Relaxed crystal structures

LaTi7Ta8C16 (P-1), relaxed in r2SCAN:
{"group": "P-1", "cell": {"a": 7.08, "b": 7.081, "c": 8.37, "alpha": 75.27, "beta": 65.16, "gamma": 72.37}, "sites": [["La", "1a", 0, 0, 0], ["Ti", "1h", 0.5, 0.5, 0.5], ["Ti", "2i", 0.1283, 0.8736, 0.6177], ["Ti", "2i", 0.2542, 0.7459, 0.2552], ["Ti", "2i", 0.3817, 0.6185, 0.8712], ["Ta", "2i", 0.0672, 0.4382, 0.804], ["Ta", "2i", 0.1906, 0.3155, 0.4321], ["Ta", "2i", 0.3098, 0.1948, 0.0639], ["Ta", "2i", 0.4457, 0.0639, 0.6826], ["C", "2i", 0.0374, 0.6976, 0.8974], ["C", "2i", 0.1048, 0.1636, 0.6953], ["C", "2i", 0.1591, 0.5941, 0.5288], ["C", "2i", 0.2162, 0.0312, 0.344], ["C", "2i", 0.2821, 0.4733, 0.1536], ["C", "2i", 0.3703, 0.901, 0.9629], ["C", "2i", 0.4099, 0.3449, 0.7783], ["C", "2i", 0.4681, 0.7794, 0.5947]]}

SrTi7Ta8C16 (P-1), relaxed in r2SCAN:
{"group": "P-1", "cell": {"a": 7.053, "b": 7.055, "c": 8.339, "alpha": 75.28, "beta": 65.08, "gamma": 72.46}, "sites": [["Sr", "1a", 0, 0, 0], ["Ti", "1h", 0.5, 0.5, 0.5], ["Ti", "2i", 0.1278, 0.8734, 0.6202], ["Ti", "2i", 0.2529, 0.7491, 0.2528], ["Ti", "2i", 0.3792, 0.6206, 0.8733], ["Ta", "2i", 0.0645, 0.4351, 0.8082], ["Ta", "2i", 0.1904, 0.3157, 0.4318], ["Ta", "2i", 0.3087, 0.1911, 0.0627], ["Ta", "2i", 0.442, 0.0625, 0.6849], ["C", "2i", 0.0367, 0.6991, 0.8984], ["C", "2i", 0.1034, 0.1636, 0.6968], ["C", "2i", 0.159, 0.5942, 0.5291], ["C", "2i", 0.2162, 0.0307, 0.3438], ["C", "2i", 0.2824, 0.4732, 0.1534], ["C", "2i", 0.3678, 0.9001, 0.9648], ["C", "2i", 0.4092, 0.3444, 0.7788], ["C", "2i", 0.4673, 0.7796, 0.5951]]}

LaTi7Ta8C16 (P-1), relaxed in PBEsol:
{"group": "P-1", "cell": {"a": 7.031, "b": 7.031, "c": 8.313, "alpha": 75.26, "beta": 65.13, "gamma": 72.38}, "sites": [["La", "1a", 0, 0, 0], ["Ti", "1h", 0.5, 0.5, 0.5], ["Ti", "2i", 0.1283, 0.8732, 0.6179], ["Ti", "2i", 0.2542, 0.7468, 0.2548], ["Ti", "2i", 0.3815, 0.6186, 0.8717], ["Ta", "2i", 0.0672, 0.4367, 0.804], ["Ta", "2i", 0.1907, 0.3162, 0.4309], ["Ta", "2i", 0.3085, 0.195, 0.0637], ["Ta", "2i", 0.4458, 0.0635, 0.6826], ["C", "2i", 0.0378, 0.6986, 0.8975], ["C", "2i", 0.1036, 0.1627, 0.6962], ["C", "2i", 0.1597, 0.5946, 0.5284], ["C", "2i", 0.2153, 0.0312, 0.3442], ["C", "2i", 0.2826, 0.4743, 0.1532], ["C", "2i", 0.3687, 0.9007, 0.9639], ["C", "2i", 0.4103, 0.3453, 0.778], ["C", "2i", 0.4675, 0.7786, 0.5952]]}

SrTi7Ta8C16 (P-1), relaxed in PBEsol:
{"group": "P-1", "cell": {"a": 7.004, "b": 7.004, "c": 8.284, "alpha": 75.28, "beta": 65.06, "gamma": 72.48}, "sites": [["Sr", "1a", 0, 0, 0], ["Ti", "1h", 0.5, 0.5, 0.5], ["Ti", "2i", 0.1278, 0.8733, 0.6202], ["Ti", "2i", 0.2529, 0.7493, 0.2526], ["Ti", "2i", 0.3792, 0.6206, 0.8734], ["Ta", "2i", 0.0646, 0.4343, 0.8079], ["Ta", "2i", 0.1904, 0.3161, 0.4311], ["Ta", "2i", 0.3078, 0.1914, 0.0628], ["Ta", "2i", 0.4422, 0.0624, 0.6848], ["C", "2i", 0.0373, 0.7003, 0.8984], ["C", "2i", 0.1021, 0.1627, 0.698], ["C", "2i", 0.1596, 0.5947, 0.5288], ["C", "2i", 0.2155, 0.0305, 0.3442], ["C", "2i", 0.2831, 0.4737, 0.153], ["C", "2i", 0.366, 0.8996, 0.9657], ["C", "2i", 0.4096, 0.345, 0.7785], ["C", "2i", 0.4667, 0.7788, 0.5955]]}

Ti7Ta8RuC16 (P-1), relaxed in r2SCAN:
{"group": "P-1", "cell": {"a": 6.942, "b": 6.943, "c": 8.226, "alpha": 90.36, "beta": 114.74, "gamma": 107.15}, "sites": [["Ti", "1a", 0, 0, 0], ["Ti", "2i", 0.2488, 0.3751, 0.874], ["Ti", "2i", 0.2498, 0.8756, 0.3771], ["Ti", "2i", 0.4997, 0.7471, 0.7489], ["Ta", "2i", 0.1245, 0.9303, 0.687], ["Ta", "2i", 0.1255, 0.4396, 0.1889], ["Ta", "2i", 0.3687, 0.3137, 0.5611], ["Ta", "2i", 0.379, 0.814, 0.068], ["Ru", "1g", 0, 0.5, 0.5], ["C", "2i", 0.0607, 0.7194, 0.0952], ["C", "2i", 0.0633, 0.217, 0.5965], ["C", "2i", 0.1875, 0.1557, 0.2802], ["C", "2i", 0.1912, 0.6572, 0.784], ["C", "2i", 0.3109, 0.0946, 0.9692], ["C", "2i", 0.3166, 0.598, 0.4699], ["C", "2i", 0.4384, 0.0293, 0.6559], ["C", "2i", 0.4388, 0.5291, 0.1558]]}

Ti7Ta8SnC16 (P-1), relaxed in r2SCAN:
{"group": "P-1", "cell": {"a": 6.991, "b": 6.993, "c": 8.288, "alpha": 75.34, "beta": 65.06, "gamma": 72.6}, "sites": [["Ti", "1a", 0, 0, 0], ["Ti", "2i", 0.1226, 0.8787, 0.6263], ["Ti", "2i", 0.2474, 0.7534, 0.2464], ["Ti", "2i", 0.3738, 0.6239, 0.8794], ["Ta", "2i", 0.0567, 0.4354, 0.8164], ["Ta", "2i", 0.1885, 0.309, 0.436], ["Ta", "2i", 0.3111, 0.1865, 0.0657], ["Ta", "2i", 0.434, 0.0612, 0.6931], ["Sn", "1h", 0.5, 0.5, 0.5], ["C", "2i", 0.0328, 0.7199, 0.905], ["C", "2i", 0.0914, 0.1545, 0.7198], ["C", "2i", 0.1498, 0.5955, 0.5323], ["C", "2i", 0.2173, 0.0292, 0.3452], ["C", "2i", 0.2833, 0.4698, 0.1557], ["C", "2i", 0.3422, 0.9051, 0.9698], ["C", "2i", 0.4043, 0.342, 0.7867], ["C", "2i", 0.4669, 0.7865, 0.5957]]}

ScTi7Ta8C16 (P-1), relaxed in r2SCAN:
{"group": "P-1", "cell": {"a": 6.979, "b": 6.98, "c": 8.262, "alpha": 90.11, "beta": 114.93, "gamma": 107.37}, "sites": [["Sc", "1a", 0, 0, 0], ["Ti", "1g", 0, 0.5, 0.5], ["Ti", "2i", 0.2502, 0.8749, 0.3761], ["Ti", "2i", 0.2509, 0.3766, 0.8751], ["Ti", "2i", 0.4985, 0.7501, 0.7492], ["Ta", "2i", 0.1256, 0.4358, 0.1887], ["Ta", "2i", 0.1255, 0.9375, 0.6871], ["Ta", "2i", 0.3732, 0.8116, 0.0626], ["Ta", "2i", 0.3765, 0.3136, 0.5651], ["C", "2i", 0.062, 0.2204, 0.5944], ["C", "2i", 0.0623, 0.7136, 0.0964], ["C", "2i", 0.1882, 0.6548, 0.7798], ["C", "2i", 0.192, 0.1574, 0.2873], ["C", "2i", 0.3118, 0.5947, 0.4699], ["C", "2i", 0.3184, 0.0963, 0.9684], ["C", "2i", 0.4384, 0.0302, 0.6554], ["C", "2i", 0.4376, 0.5293, 0.1546]]}

Ti7Ta8PtC16 (P-1), relaxed in r2SCAN:
{"group": "P-1", "cell": {"a": 6.959, "b": 6.96, "c": 8.25, "alpha": 90.39, "beta": 114.79, "gamma": 107.17}, "sites": [["Ti", "1a", 0, 0, 0], ["Ti", "2i", 0.2503, 0.8776, 0.3763], ["Ti", "2i", 0.2517, 0.3758, 0.8775], ["Ti", "2i", 0.4944, 0.2491, 0.2485], ["Ta", "2i", 0.1255, 0.9295, 0.6916], ["Ta", "2i", 0.1284, 0.4384, 0.1859], ["Ta", "2i", 0.3681, 0.3111, 0.5629], ["Ta", "2i", 0.3808, 0.8144, 0.0701], ["Pt", "1g", 0, 0.5, 0.5], ["C", "2i", 0.062, 0.7198, 0.0952], ["C", "2i", 0.0633, 0.2178, 0.5959], ["C", "2i", 0.1879, 0.1552, 0.2805], ["C", "2i", 0.1892, 0.6567, 0.7821], ["C", "2i", 0.3111, 0.0938, 0.9688], ["C", "2i", 0.3144, 0.5965, 0.4693], ["C", "2i", 0.4381, 0.0298, 0.6555], ["C", "2i", 0.4392, 0.5298, 0.1555]]}

Ti7Ta8CoC16 (P-1), relaxed in r2SCAN:
{"group": "P-1", "cell": {"a": 6.926, "b": 6.927, "c": 8.209, "alpha": 90.41, "beta": 114.76, "gamma": 107.12}, "sites": [["Ti", "1a", 0, 0, 0], ["Ti", "2i", 0.2494, 0.376, 0.8746], ["Ti", "2i", 0.2495, 0.8754, 0.3775], ["Ti", "2i", 0.4993, 0.252, 0.2509], ["Ta", "2i", 0.1245, 0.9288, 0.6882], ["Ta", "2i", 0.1265, 0.4394, 0.1894], ["Ta", "2i", 0.3674, 0.3131, 0.5622], ["Ta", "2i", 0.3797, 0.8139, 0.0687], ["Co", "1g", 0, 0.5, 0.5], ["C", "2i", 0.0616, 0.2245, 0.5937], ["C", "2i", 0.0616, 0.72, 0.0949], ["C", "2i", 0.1858, 0.6531, 0.7762], ["C", "2i", 0.1878, 0.1549, 0.2806], ["C", "2i", 0.308, 0.5947, 0.4703], ["C", "2i", 0.311, 0.094, 0.9687], ["C", "2i", 0.4384, 0.0302, 0.6556], ["C", "2i", 0.4385, 0.5295, 0.1553]]}

Ti7Ta8WC16 (P-1), relaxed in r2SCAN:
{"group": "P-1", "cell": {"a": 6.951, "b": 6.951, "c": 8.229, "alpha": 114.87, "beta": 90.16, "gamma": 107.31}, "sites": [["Ti", "1a", 0, 0, 0], ["Ti", "2i", 0.1247, 0.75, 0.6264], ["Ti", "2i", 0.2495, 0.4997, 0.2497], ["Ti", "2i", 0.3747, 0.2508, 0.876], ["Ta", "2i", 0.0592, 0.8745, 0.3128], ["Ta", "2i", 0.1886, 0.6269, 0.9398], ["Ta", "2i", 0.3128, 0.3782, 0.5625], ["Ta", "2i", 0.437, 0.1246, 0.1865], ["W", "1f", 0.5, 0, 0.5], ["C", "2i", 0.0298, 0.4387, 0.656], ["C", "2i", 0.0956, 0.3115, 0.9697], ["C", "2i", 0.1551, 0.1882, 0.2806], ["C", "2i", 0.2209, 0.0627, 0.5953], ["C", "2i", 0.2802, 0.9388, 0.9048], ["C", "2i", 0.3445, 0.8113, 0.2202], ["C", "2i", 0.4035, 0.6883, 0.53], ["C", "2i", 0.4707, 0.5615, 0.8444]]}

Ti7Ta8VC16 (P-1), relaxed in r2SCAN:
{"group": "P-1", "cell": {"a": 6.936, "b": 6.939, "c": 8.213, "alpha": 90.23, "beta": 114.84, "gamma": 107.28}, "sites": [["Ti", "1a", 0, 0, 0], ["Ti", "2i", 0.2491, 0.375, 0.8738], ["Ti", "2i", 0.2495, 0.8742, 0.3753], ["Ti", "2i", 0.4985, 0.7487, 0.7491], ["Ta", "2i", 0.1244, 0.4381, 0.1884], ["Ta", "2i", 0.1246, 0.9369, 0.6864], ["Ta", "2i", 0.3747, 0.3132, 0.5619], ["Ta", "2i", 0.3747, 0.8119, 0.0618], ["V", "1g", 0, 0.5, 0.5], ["C", "2i", 0.0612, 0.72, 0.0951], ["C", "2i", 0.0622, 0.2218, 0.5945], ["C", "2i", 0.1881, 0.1552, 0.2806], ["C", "2i", 0.1875, 0.6544, 0.7785], ["C", "2i", 0.3098, 0.5953, 0.4702], ["C", "2i", 0.3115, 0.0953, 0.9696], ["C", "2i", 0.4385, 0.0298, 0.6558], ["C", "2i", 0.4386, 0.5295, 0.1556]]}
